Relaxed structures from a DFT study of self-trapped holes (a peroxide at charge +2) in amorphous In-Ga oxide (In:Ga = 1:1)

They can include metastable forms and reference structures, such as a clean host or a free molecule. Learned potentials proposed many of the starting structures, and made any amorphous part.

A periodic cell (Ga36In36O108), relaxed in r2SCAN:
180
Lattice="13.1439 0 0 0 13.1439 0 0 0 13.1439" pbc="T T T"
Ga 0.591 5.923 0.029
O 6.255 8.076 0.185
O 12.853 4.306 0.318
Ga 12.97 10.276 0.283
In 2.936 10.85 0.449
Ga 7.695 0.253 0.455
Ga 5.809 3.743 0.48
O 9.992 5.774 0.482
O 12.541 1.091 0.621
In 7.743 6.524 0.647
In 7.602 10.049 0.748
O 11.412 11.578 0.897
Ga 8.613 3.123 1.02
O 7.412 4.488 1.052
O 3.484 7.559 1.187
O 8.775 8.345 1.227
O 1.127 11.256 1.301
O 7.445 1.785 1.446
In 0.78 2.674 1.377
In 3.696 1.117 1.594
In 10.588 9.329 1.577
O 4.881 2.84 1.716
In 11.306 4.649 1.667
O 0.598 6.618 1.725
O 7.732 12.04 1.7
O 12.647 9.244 1.885
Ga 11.84 13.091 1.904
In 5.271 8.341 2.044
O 4.189 10.415 2.106
O 9.872 3.319 2.254
O 1.885 1.24 2.517
O 6.764 6.814 2.606
O 5.318 0.36 2.671
O 10.296 0.623 2.679
O 1.796 4.12 2.727
In 2.474 6.759 2.835
O 6.812 9.629 2.766
O 12.364 2.962 2.942
O 9.678 10.451 3.043
In 5.93 11.591 3.041
Ga 6.182 2.055 3.062
O 4.196 5.393 3.12
In 12.518 7.492 3.216
In 0.537 10.615 3.243
O 10.529 8.044 3.418
In 8.355 8.13 3.445
O 12.758 12.509 3.387
O 1.934 8.986 3.472
Ga 10.658 2.253 3.605
Ga 6.023 5.429 3.596
O 11.559 5.51 3.634
In 9.095 12.348 3.618
Ga 3.369 3.832 3.671
O 6.831 3.798 3.729
Ga 3.48 10.004 3.816
O 4.279 8.15 3.905
O 4.462 2.462 4.171
In 0.311 4.439 4.225
In 1.264 0.294 4.293
O 2.348 11.561 4.323
O 7.615 1.424 4.36
O 0.941 6.562 4.385
O 8.56 6.322 4.653
O 12.671 9.306 4.674
O 7.315 11.99 4.744
Ga 10.092 5.376 4.82
O 4.953 10.674 4.785
O 9.593 3.54 4.862
In 10.581 9.692 4.973
O 10.991 1.434 5.265
Ga 7.726 3.205 5.289
O 5.779 5.977 5.349
O 8.552 9.038 5.344
O 10.314 11.742 5.327
O 2.566 4.244 5.361
In 1.338 8.457 5.452
O 2.303 1.401 5.636
Ga 4.736 7.492 5.562
Ga 6.835 0.483 5.785
Ga 4.152 1.718 5.826
O 12.956 3.302 5.825
In 6.875 10.221 5.84
O 4.997 0.099 5.961
Ga 11.423 12.984 6.034
O 0.122 12.861 6.13
O 3.016 7.253 6.161
O 6.246 2.365 6.295
In 3.639 11.662 6.302
O 10.727 5.3 6.537
In 7.524 6.55 6.47
O 6.081 8.292 6.55
O 2.681 9.845 6.51
In 11.018 3.09 6.629
Ga 2.779 5.528 6.657
In 1.536 2.912 6.907
O 7.625 4.45 6.918
O 10.896 9.087 7.146
O 0.798 8.203 7.406
O 7.647 13.039 7.406
O 9.216 2.196 7.497
O 3.724 2.423 7.586
O 5.299 11.025 7.584
In 5.451 3.761 7.652
O 1.379 4.907 7.652
O 4.294 5.435 7.689
Ga 0.845 0.006 7.789
O 7.728 10.022 7.805
O 2.693 12.875 7.868
O 10.964 13.129 7.86
O 8.795 7.16 8.047
Ga 2.496 8.812 8.041
Ga 9.241 9.011 7.96
Ga 12.357 8.502 8.183
Ga 9.211 0.43 8.38
Ga 6.285 12.327 8.434
O 0.625 1.758 8.463
Ga 8.326 3.47 8.455
O 11.581 3.739 8.585
In 10.579 5.706 8.568
In 5.859 9.215 8.575
O 4.117 8.179 8.651
Ga 3.633 0.945 8.975
O 12.356 6.757 8.985
O 0.248 11.954 9.007
O 5.481 0.706 9.121
Ga 0.763 5.697 9.187
O 6.657 3.34 9.3
Ga 4.14 6.431 9.368
O 6.168 6.4 9.429
In 11.407 11.559 9.355
O 9.366 11.925 9.528
Ga 12.706 2.792 9.619
O 9.132 4.598 9.625
O 2.173 6.775 9.611
O 1.931 9.608 9.557
O 12.034 9.525 9.665
O 9.191 9.137 9.862
O 8.727 1.448 10.008
In 8.002 7.342 10.13
O 6.624 11.531 10.054
O 0.663 4.157 10.319
O 3.141 2.006 10.433
O 4.088 4.834 10.368
Ga 8.248 10.673 10.393
In 1.687 11.408 10.433
O 6.574 8.956 10.55
O 3.46 12.623 10.473
In 6.668 1.619 10.607
O 10.226 6.716 10.617
In 6.112 4.889 10.912
O 11.724 1.823 10.954
In 11.594 8.134 11.171
In 2.019 8.296 11.156
In 2.543 3.82 11.309
Ga 9.88 1.611 11.442
O 11.594 12.222 11.389
O 4.014 7.556 11.502
In 5.139 11.957 11.586
O 1.093 13.139 11.551
In 9.657 5.024 11.694
O 7.777 6.011 11.736
Ga 2.706 0.82 11.824
O 3.737 10.146 11.795
O 0.243 7.205 11.866
Ga 12.593 0.516 12.02
O 6.193 3.084 11.96
Ga 5.299 8.97 11.954
O 1.117 10.054 12.106
O 6.511 0.287 12.199
O 8.783 10.748 12.224
O 9.403 3.087 12.436
Ga 10.273 11.745 12.556
O 9.432 0.32 12.738
O 2.298 5.389 12.708
O 11.351 9.487 12.698
Ga 3.82 6.398 12.942
O 5.919 10.581 12.898
O 2.335 2.332 12.973
O 5.269 5.366 12.969
O 3.627 12.892 13.14

A periodic cell (Ga36In36O108), relaxed in r2SCAN:
180
Lattice="13.1439 0 0 0 13.1439 0 0 0 13.1439" pbc="T T T"
Ga 0.606 6.107 0.035
O 3.673 12.901 0.011
O 6.051 8.053 0.053
O 13.041 4.414 0.314
Ga 13.111 10.361 0.268
In 3.043 10.809 0.405
O 12.053 11.999 0.375
Ga 5.777 3.736 0.488
In 7.364 6.547 0.491
Ga 7.852 0.532 0.569
O 12.638 1.339 0.577
O 9.805 4.079 0.657
In 7.833 10.216 0.74
O 11.474 6.822 1.06
O 3.554 7.771 1.115
O 8.663 8.148 1.074
In 10.664 8.787 1.178
O 7.231 4.615 1.26
In 0.846 2.785 1.354
O 1.326 11.231 1.376
O 9.828 10.804 1.502
In 3.659 1.125 1.603
In 11.459 4.789 1.607
O 4.847 2.852 1.722
O 0.941 6.833 1.673
Ga 12.098 0.082 1.793
O 7.591 1.957 1.762
O 12.614 9.417 1.832
O 7.662 12.268 1.774
Ga 8.545 3.527 1.921
In 5.32 8.595 1.96
O 4.268 10.525 2.148
O 1.851 1.265 2.52
O 6.649 6.956 2.54
O 10.446 0.633 2.553
O 5.262 0.408 2.735
O 6.994 9.74 2.685
O 12.268 3.048 2.822
O 1.723 4.098 2.796
In 2.607 6.995 2.86
In 12.531 7.498 2.955
In 5.976 11.665 3.001
Ga 6.039 2.099 3.119
O 4.101 5.452 3.111
In 0.542 10.641 3.236
In 9.283 12.1 3.168
In 8.379 8.052 3.28
O 10.501 8.361 3.339
O 12.82 12.579 3.346
O 9.607 3.589 3.509
Ga 5.92 5.56 3.468
O 2.003 9.094 3.505
Ga 10.848 2.138 3.575
O 11.618 5.577 3.649
Ga 3.299 3.885 3.708
O 6.705 3.921 3.685
O 4.361 8.259 3.856
Ga 3.537 10.11 3.881
O 4.364 2.488 4.171
In 1.341 0.324 4.301
In 0.311 4.552 4.29
O 0.904 6.641 4.323
O 2.439 11.649 4.394
O 8.653 6.283 4.462
Ga 10.064 5.167 4.6
O 7.507 11.991 4.623
O 7.215 1.733 4.712
O 12.712 9.337 4.671
O 5.07 10.789 4.792
O 10.457 11.578 4.854
O 8.552 9.033 5.147
In 10.662 9.488 5.134
O 5.861 6.051 5.249
O 10.777 1.418 5.278
O 2.508 4.244 5.405
In 1.326 8.456 5.418
Ga 6.881 3.461 5.467
Ga 4.749 7.504 5.506
Ga 6.83 0.254 5.671
O 2.311 1.373 5.735
O 12.926 3.161 5.699
In 6.947 10.211 5.804
Ga 11.354 12.868 5.848
Ga 4.122 1.861 5.935
O 3.015 7.226 5.993
O 5.013 0.23 6.052
O 0.044 12.866 6.077
O 10.555 4.898 6.341
In 7.652 6.706 6.284
In 3.678 11.747 6.338
O 2.797 9.86 6.417
O 6.074 8.318 6.471
O 5.525 2.968 6.56
O 7.758 4.547 6.659
Ga 2.72 5.575 6.669
In 11.13 2.914 6.771
In 1.445 2.902 6.939
O 10.967 9.108 7.216
O 7.583 12.998 7.33
O 0.887 8.261 7.403
O 9.203 2.293 7.608
O 1.258 4.933 7.587
O 5.348 11.1 7.609
O 10.768 12.894 7.645
O 4.181 5.553 7.748
O 7.738 9.781 7.747
O 3.386 2.31 7.833
Ga 0.772 13.128 7.755
O 8.948 7.181 7.877
Ga 2.558 8.934 7.984
O 2.607 12.765 7.971
Ga 9.153 0.495 8.116
Ga 8.155 3.677 8.243
Ga 12.453 8.5 8.214
O 0.354 1.728 8.349
Ga 9.392 9.126 8.267
In 4.824 3.708 8.374
In 10.6 5.638 8.466
In 5.876 9.227 8.51
Ga 6.27 12.414 8.54
O 11.558 3.728 8.648
O 4.131 8.219 8.597
O 12.333 6.711 8.803
O 0.175 11.96 9.015
Ga 3.579 0.849 9.117
Ga 0.727 5.671 9.188
O 9.451 10.895 9.162
O 5.487 0.786 9.259
O 6.675 3.34 9.322
O 8.897 4.883 9.392
Ga 4.075 6.525 9.444
In 11.387 11.443 9.373
O 6.092 6.364 9.529
O 1.995 9.664 9.525
O 2.132 6.758 9.603
Ga 12.69 2.769 9.715
O 12.139 9.423 9.74
O 8.731 0.55 9.893
In 8.061 6.961 9.948
O 9.401 8.525 10.124
O 6.673 11.541 10.098
O 4.079 4.687 10.237
O 0.695 4.134 10.29
Ga 8.163 10.396 10.444
In 1.725 11.455 10.383
O 2.925 1.985 10.481
O 6.74 8.958 10.459
O 3.493 12.643 10.544
In 7.017 1.696 10.705
O 10.696 6.064 10.882
O 11.764 1.826 11.013
In 6.091 4.85 10.973
In 1.962 8.31 11.096
Ga 9.946 1.077 11.243
In 11.433 7.994 11.159
O 11.141 12.503 11.195
O 4.026 7.576 11.329
O 8.903 2.621 11.438
In 2.511 3.831 11.401
O 1.049 13.061 11.607
In 9.617 4.517 11.671
O 3.911 10.23 11.736
In 5.281 12.091 11.683
O 7.892 5.811 11.755
O 0.244 7.302 11.806
Ga 5.389 9.074 11.825
Ga 2.649 0.803 11.895
O 5.975 3.048 11.968
Ga 12.527 0.408 12.103
O 1.29 10.112 12.123
O 8.841 10.683 12.105
O 6.638 0.423 12.332
O 11.433 9.654 12.532
O 2.353 5.535 12.622
Ga 10.334 11.565 12.767
O 9.518 0.248 12.922
Ga 3.862 6.57 12.91
O 6.071 10.604 12.921
O 2.422 2.341 13.049
O 5.267 5.418 12.956

A periodic cell (Ga36In36O108, charge +2), relaxed in r2SCAN:
180
Lattice="13.1439 0 0 0 13.1439 0 0 0 13.1439" pbc="T T T"
O 6.003 8.052 0.072
O 13.075 4.343 0.243
Ga 13.07 10.371 0.254
In 2.969 10.787 0.378
O 11.998 12.003 0.38
Ga 5.802 3.703 0.516
In 7.323 6.543 0.5
O 11.207 6.582 0.461
Ga 7.784 0.519 0.566
O 12.61 1.353 0.565
O 9.828 3.883 0.703
In 7.791 10.209 0.741
O 3.453 7.709 1.103
O 8.649 8.131 1.076
O 7.285 4.591 1.234
In 10.63 8.802 1.151
In 0.887 2.743 1.342
O 1.262 11.214 1.371
In 11.513 4.629 1.549
O 9.79 10.795 1.511
In 3.668 1.112 1.567
O 4.831 2.86 1.748
O 0.683 6.726 1.687
Ga 12.061 0.095 1.782
O 7.528 1.938 1.766
O 12.581 9.35 1.814
O 7.611 12.243 1.759
Ga 8.523 3.472 1.983
In 5.234 8.543 1.972
O 4.218 10.494 2.099
O 1.876 1.265 2.524
O 6.594 6.929 2.542
O 10.412 0.635 2.566
O 6.916 9.714 2.645
O 5.227 0.399 2.753
O 12.281 3.006 2.841
O 1.718 4.124 2.766
In 2.487 6.912 2.802
In 5.923 11.646 2.994
O 4.064 5.446 3.099
In 12.54 7.591 3.133
Ga 6.007 2.093 3.15
In 0.498 10.654 3.233
In 9.239 12.099 3.169
In 8.325 8.046 3.251
O 10.491 8.28 3.275
O 12.799 12.594 3.33
O 9.612 3.565 3.537
Ga 5.879 5.527 3.479
O 11.583 5.618 3.454
O 1.923 9.058 3.475
Ga 10.849 2.107 3.615
Ga 3.282 3.876 3.71
O 6.732 3.921 3.712
O 4.267 8.234 3.847
Ga 3.474 10.091 3.831
O 4.367 2.51 4.207
In 1.316 0.331 4.298
In 0.29 4.548 4.25
O 8.615 6.282 4.432
O 0.9 6.625 4.362
O 2.36 11.606 4.373
Ga 10.051 5.196 4.484
O 7.465 11.981 4.611
O 7.229 1.72 4.701
O 12.666 9.287 4.667
O 5.002 10.768 4.758
O 10.445 11.566 4.837
O 8.543 9.092 5.05
In 10.613 9.481 5.128
O 10.746 1.413 5.325
O 5.785 6.019 5.26
O 2.484 4.271 5.399
In 1.342 8.483 5.446
Ga 6.939 3.432 5.507
Ga 4.707 7.512 5.49
O 12.936 3.15 5.645
Ga 6.797 0.252 5.651
O 2.293 1.377 5.73
In 6.926 10.214 5.785
Ga 11.311 12.847 5.866
Ga 4.113 1.864 5.958
O 4.985 0.218 6.061
O 3.003 7.265 6.092
O 0.001 12.867 6.067
O 10.655 4.937 6.192
In 7.564 6.652 6.242
In 3.64 11.728 6.315
O 6.06 8.325 6.42
O 2.735 9.862 6.459
O 5.576 2.919 6.581
O 7.82 4.522 6.728
Ga 2.703 5.58 6.687
In 11.187 2.936 6.77
In 1.442 2.936 6.919
O 10.951 9.021 7.205
O 7.555 13.065 7.322
O 0.851 8.181 7.415
O 5.376 11.1 7.53
O 1.212 4.973 7.584
Ga 0.739 0.029 7.73
O 9.305 2.352 7.725
O 4.179 5.531 7.749
O 7.781 9.753 7.709
O 10.667 12.803 7.653
O 3.38 2.349 7.817
O 8.87 7.131 7.766
O 2.57 12.785 7.946
Ga 2.559 8.853 7.995
Ga 9.119 0.547 8.117
In 10.594 5.774 8.161
Ga 12.452 8.529 8.242
O 0.262 1.784 8.281
Ga 9.4 9.033 8.296
In 4.884 3.702 8.365
Ga 8.282 3.753 8.378
In 5.911 9.25 8.477
Ga 6.191 12.48 8.469
O 11.617 3.893 8.578
O 4.176 8.236 8.633
O 12.247 6.754 9.025
O 0.11 12.051 9.01
Ga 3.519 0.864 9.094
O 5.432 0.84 9.236
Ga 0.718 5.706 9.202
O 9.456 10.657 9.338
O 6.754 3.394 9.36
Ga 4.088 6.509 9.429
In 11.326 11.481 9.366
O 9.152 4.987 9.509
O 6.104 6.32 9.516
O 2 9.668 9.501
O 2.149 6.793 9.573
Ga 12.65 2.842 9.68
O 12.218 9.54 9.719
O 8.682 0.471 9.897
In 8.029 6.958 9.934
O 9.777 8.029 9.949
O 6.538 11.558 10.028
O 4.08 4.654 10.231
O 0.674 4.173 10.307
In 1.632 11.454 10.334
O 2.809 1.953 10.448
O 6.864 8.943 10.433
Ga 8.028 10.575 10.504
O 3.438 12.621 10.521
In 6.977 1.679 10.697
O 11.731 1.862 10.965
In 6.061 4.839 11.004
In 11.571 8.069 11.115
In 2.058 8.356 11.1
Ga 9.914 1.072 11.218
O 11.095 12.54 11.195
O 8.883 2.625 11.334
O 4.081 7.509 11.311
In 2.501 3.8 11.379
O 1 13.028 11.628
In 5.19 12.089 11.664
In 9.524 4.487 11.821
O 7.875 5.811 11.755
O 0.32 7.294 11.781
Ga 5.415 9.046 11.795
O 3.875 10.124 11.753
Ga 2.6 0.768 11.875
O 5.966 3.027 11.986
Ga 12.495 0.454 12.073
O 1.257 10.121 12.106
O 8.855 10.643 12.114
O 10.692 6.338 12.227
O 6.591 0.393 12.31
O 11.442 9.643 12.537
O 2.374 5.485 12.641
O 6.138 10.592 12.743
Ga 10.284 11.616 12.786
O 9.454 0.268 12.913
Ga 3.876 6.534 12.904
O 2.449 2.303 13.038
O 5.292 5.403 12.995
Ga 0.631 6.048 13.12
O 3.637 12.858 13.138

A periodic cell (Ga36In36O108, charge +2), relaxed in HSE06:
180
Lattice="13.1439 0 0 0 13.1439 0 0 0 13.1439" pbc="T T T"
O 5.981 8.055 0.071
O 13.085 4.344 0.276
Ga 13.072 10.337 0.251
In 2.974 10.813 0.383
O 11.995 11.973 0.383
Ga 5.813 3.721 0.514
In 7.31 6.561 0.498
O 11.139 6.554 0.466
Ga 7.772 0.525 0.571
O 12.618 1.323 0.571
O 9.828 3.875 0.713
In 7.808 10.22 0.748
O 3.47 7.692 1.123
O 8.64 8.14 1.085
O 7.293 4.611 1.231
In 10.623 8.805 1.156
In 0.882 2.723 1.35
O 1.263 11.172 1.366
In 11.509 4.622 1.549
O 9.789 10.798 1.523
In 3.67 1.121 1.567
O 4.843 2.851 1.724
O 0.696 6.735 1.687
Ga 12.076 0.063 1.787
O 7.531 1.947 1.769
O 12.577 9.336 1.823
O 7.623 12.251 1.768
Ga 8.518 3.482 1.984
In 5.236 8.55 1.974
O 4.224 10.5 2.098
O 1.879 1.238 2.513
O 6.593 6.936 2.542
O 10.437 0.61 2.587
O 6.908 9.724 2.624
O 5.233 0.396 2.731
O 12.267 3.004 2.836
O 1.705 4.084 2.785
In 2.488 6.931 2.807
In 5.931 11.652 2.997
Ga 5.998 2.094 3.142
O 4.043 5.452 3.113
In 12.542 7.581 3.128
In 8.328 8.051 3.247
In 0.506 10.627 3.226
In 9.245 12.093 3.18
O 10.501 8.269 3.267
O 12.836 12.565 3.321
O 9.609 3.57 3.536
Ga 5.859 5.542 3.478
O 11.582 5.609 3.452
O 1.937 9.061 3.498
Ga 10.844 2.105 3.613
Ga 3.271 3.88 3.725
O 6.705 3.933 3.709
O 4.28 8.251 3.849
Ga 3.49 10.099 3.835
O 4.354 2.501 4.188
In 0.288 4.552 4.241
In 1.337 0.306 4.294
O 8.624 6.31 4.446
O 0.899 6.626 4.35
O 2.38 11.601 4.389
Ga 10.046 5.203 4.482
O 7.466 11.994 4.614
O 7.194 1.728 4.706
O 12.675 9.27 4.662
O 5.025 10.772 4.759
O 10.46 11.571 4.837
O 8.565 9.154 4.99
In 10.629 9.487 5.115
O 10.766 1.423 5.33
O 5.779 6.033 5.255
O 2.491 4.266 5.41
Ga 6.894 3.435 5.499
Ga 4.71 7.53 5.491
In 1.349 8.473 5.452
Ga 6.782 0.254 5.654
O 2.273 1.399 5.707
O 12.918 3.207 5.664
In 6.948 10.213 5.771
Ga 4.093 1.86 5.946
Ga 11.311 12.853 5.88
O 4.97 0.217 6.051
O 3.007 7.251 6.077
O 13.141 12.87 6.078
O 10.613 4.947 6.202
In 7.553 6.621 6.244
In 3.656 11.716 6.33
O 6.08 8.328 6.404
O 2.757 9.853 6.459
O 5.528 2.938 6.569
O 7.785 4.509 6.72
Ga 2.721 5.572 6.689
In 11.164 2.961 6.757
In 1.427 2.933 6.912
O 10.938 9.003 7.19
O 7.545 13.085 7.324
O 0.854 8.223 7.417
O 5.38 11.106 7.549
O 1.238 4.96 7.589
Ga 0.733 0.018 7.743
O 9.296 2.36 7.714
O 7.786 9.762 7.688
O 10.653 12.793 7.661
O 3.366 2.338 7.819
O 4.183 5.522 7.764
O 8.842 7.128 7.762
O 2.568 12.788 7.935
Ga 2.564 8.869 8.006
Ga 9.117 0.559 8.112
In 10.577 5.769 8.17
Ga 12.434 8.513 8.228
O 0.28 1.778 8.288
Ga 9.393 9.026 8.291
In 4.858 3.686 8.371
Ga 8.261 3.75 8.367
In 5.921 9.248 8.454
Ga 6.203 12.481 8.482
O 11.606 3.883 8.569
O 4.188 8.233 8.614
O 12.249 6.735 8.985
O 0.106 12.038 9.028
Ga 3.517 0.858 9.096
O 5.43 0.832 9.246
Ga 0.72 5.695 9.19
O 6.734 3.389 9.349
Ga 4.086 6.514 9.427
O 9.459 10.628 9.36
In 11.321 11.467 9.384
O 9.128 4.986 9.489
O 6.097 6.332 9.548
O 2.038 9.674 9.525
O 2.144 6.792 9.565
Ga 12.647 2.838 9.668
O 12.203 9.515 9.71
O 8.69 0.507 9.893
In 8.028 6.946 9.927
O 9.785 7.991 9.931
O 6.565 11.582 10.042
O 4.077 4.657 10.238
O 0.673 4.166 10.297
In 1.637 11.451 10.348
O 6.858 8.95 10.41
O 2.835 1.958 10.46
Ga 8.026 10.569 10.532
O 3.43 12.623 10.524
In 6.984 1.688 10.699
O 11.74 1.855 10.96
In 6.056 4.843 11
In 11.56 8.05 11.116
In 2.017 8.332 11.09
Ga 9.92 1.091 11.216
O 11.095 12.546 11.202
O 8.896 2.645 11.328
O 4.046 7.55 11.32
In 2.494 3.801 11.373
O 1.005 13.026 11.631
In 5.198 12.092 11.665
O 7.872 5.825 11.759
O 0.305 7.27 11.781
Ga 5.423 9.063 11.793
O 3.922 10.188 11.791
Ga 2.6 0.774 11.876
In 9.499 4.497 11.854
O 6.016 3.051 11.99
Ga 12.501 0.454 12.068
O 1.271 10.102 12.106
O 8.896 10.626 12.124
O 10.72 6.299 12.234
O 6.583 0.41 12.311
O 2.381 5.49 12.626
O 11.466 9.583 12.551
O 6.22 10.596 12.684
Ga 10.273 11.651 12.8
O 9.441 0.281 12.907
Ga 3.878 6.548 12.898
O 2.428 2.31 13.032
O 5.29 5.41 12.983
Ga 0.648 6.037 13.13
O 3.639 12.876 13.14

A periodic cell (Ga36In36O108), relaxed in HSE06:
180
Lattice="13.1439 0 0 0 13.1439 0 0 0 13.1439" pbc="T T T"
Ga 0.635 6.088 0.036
O 3.657 12.912 0.018
O 6.081 8.094 0.051
O 13.067 4.406 0.345
Ga 13.1 10.323 0.254
In 3.03 10.825 0.414
O 12.042 11.971 0.375
Ga 5.804 3.752 0.49
In 7.357 6.558 0.484
Ga 7.838 0.532 0.573
O 12.642 1.31 0.581
O 9.822 4.06 0.667
In 7.844 10.2 0.738
O 11.47 6.796 1.091
O 3.586 7.746 1.126
O 8.672 8.134 1.089
In 10.671 8.765 1.174
O 7.254 4.628 1.26
In 0.842 2.76 1.368
O 1.313 11.187 1.372
O 9.824 10.788 1.497
In 3.662 1.138 1.604
In 11.472 4.767 1.611
O 4.863 2.846 1.695
O 0.958 6.833 1.665
Ga 12.107 0.055 1.795
O 7.596 1.964 1.761
O 12.613 9.39 1.833
O 7.672 12.267 1.777
Ga 8.555 3.527 1.922
In 5.326 8.594 1.965
O 4.276 10.527 2.137
O 1.858 1.238 2.513
O 6.648 6.959 2.539
O 10.465 0.608 2.574
O 5.268 0.405 2.712
O 6.989 9.743 2.659
O 12.256 3.032 2.817
O 1.705 4.062 2.82
In 2.608 7.02 2.858
In 12.528 7.47 2.937
In 5.983 11.669 2.994
Ga 6.03 2.102 3.107
O 4.077 5.46 3.12
In 0.527 10.611 3.225
In 9.288 12.085 3.162
In 8.399 8.046 3.271
O 10.526 8.347 3.343
O 12.855 12.554 3.332
O 9.605 3.585 3.515
Ga 5.897 5.574 3.465
O 2.013 9.109 3.523
Ga 10.843 2.129 3.581
Ga 3.286 3.894 3.724
O 6.669 3.931 3.685
O 11.621 5.555 3.657
O 4.357 8.27 3.851
Ga 3.549 10.126 3.881
O 4.343 2.48 4.148
In 1.353 0.302 4.298
In 0.315 4.564 4.293
O 0.899 6.657 4.308
O 2.474 11.661 4.419
O 8.659 6.296 4.467
Ga 10.063 5.171 4.609
O 7.508 12.008 4.619
O 7.174 1.74 4.712
O 12.726 9.362 4.696
O 5.096 10.79 4.785
O 10.465 11.582 4.84
O 8.58 9.093 5.074
In 10.679 9.494 5.128
O 5.84 6.067 5.243
O 10.789 1.431 5.295
O 2.509 4.253 5.415
In 1.329 8.455 5.424
Ga 6.826 3.455 5.461
Ga 4.741 7.531 5.503
Ga 6.803 0.254 5.662
O 2.279 1.403 5.713
O 12.913 3.219 5.72
In 6.98 10.207 5.764
Ga 4.091 1.86 5.92
Ga 11.332 12.867 5.865
O 4.988 0.232 6.05
O 3.017 7.217 5.999
O 0.021 12.876 6.085
In 7.625 6.662 6.27
In 3.675 11.738 6.348
O 10.515 4.913 6.362
O 6.088 8.335 6.439
O 2.826 9.845 6.414
O 5.465 2.984 6.548
O 7.72 4.522 6.647
Ga 2.748 5.566 6.683
In 11.116 2.95 6.764
In 1.426 2.908 6.941
O 10.943 9.093 7.213
O 7.548 13.046 7.335
O 0.887 8.308 7.406
O 9.213 2.311 7.627
O 1.29 4.93 7.603
O 5.311 11.124 7.645
O 10.712 12.84 7.65
O 7.743 9.827 7.711
O 3.354 2.313 7.837
O 4.197 5.535 7.771
O 8.857 7.187 7.841
Ga 0.746 13.126 7.762
Ga 2.574 8.938 7.988
O 2.583 12.774 7.959
Ga 9.134 0.516 8.111
Ga 8.152 3.694 8.237
Ga 12.436 8.503 8.199
Ga 9.366 9.085 8.279
O 0.35 1.729 8.351
In 4.806 3.679 8.391
In 10.621 5.63 8.54
In 5.888 9.246 8.462
Ga 6.216 12.469 8.525
O 11.566 3.724 8.641
O 4.159 8.217 8.58
O 12.35 6.711 8.786
O 0.146 11.966 9.029
Ga 3.538 0.855 9.12
Ga 0.744 5.673 9.191
O 9.442 10.801 9.241
O 5.445 0.835 9.254
O 6.674 3.349 9.315
O 8.885 4.912 9.378
Ga 4.084 6.529 9.446
In 11.368 11.405 9.398
O 2.065 9.683 9.539
O 6.082 6.388 9.583
O 2.145 6.77 9.599
Ga 12.689 2.771 9.717
O 12.172 9.416 9.737
O 8.727 0.552 9.892
In 8.046 6.957 9.928
O 9.56 8.316 10.055
O 6.636 11.649 10.107
O 0.703 4.133 10.286
O 4.087 4.68 10.251
O 6.776 9.025 10.417
In 1.7 11.456 10.383
O 2.894 1.983 10.491
Ga 8.08 10.535 10.472
O 3.464 12.648 10.549
In 7.02 1.707 10.707
O 10.839 5.928 10.911
O 11.765 1.81 11.006
In 6.101 4.856 10.976
In 11.464 7.937 11.132
In 1.964 8.318 11.087
Ga 9.943 1.08 11.239
O 11.13 12.493 11.2
O 4.025 7.605 11.34
O 8.914 2.63 11.414
In 2.509 3.825 11.4
O 1.035 13.047 11.616
In 9.625 4.513 11.698
In 5.248 12.124 11.704
O 7.916 5.824 11.757
O 0.275 7.287 11.809
Ga 5.418 9.107 11.82
O 3.938 10.256 11.786
Ga 2.622 0.803 11.902
O 6.016 3.073 11.973
Ga 12.516 0.397 12.101
O 1.292 10.106 12.113
O 8.87 10.641 12.101
O 6.623 0.449 12.335
O 11.452 9.585 12.532
O 2.378 5.522 12.618
O 6.15 10.636 12.846
Ga 10.321 11.572 12.777
O 9.498 0.243 12.91
Ga 3.873 6.573 12.899
O 2.407 2.34 13.05
O 5.295 5.439 12.957
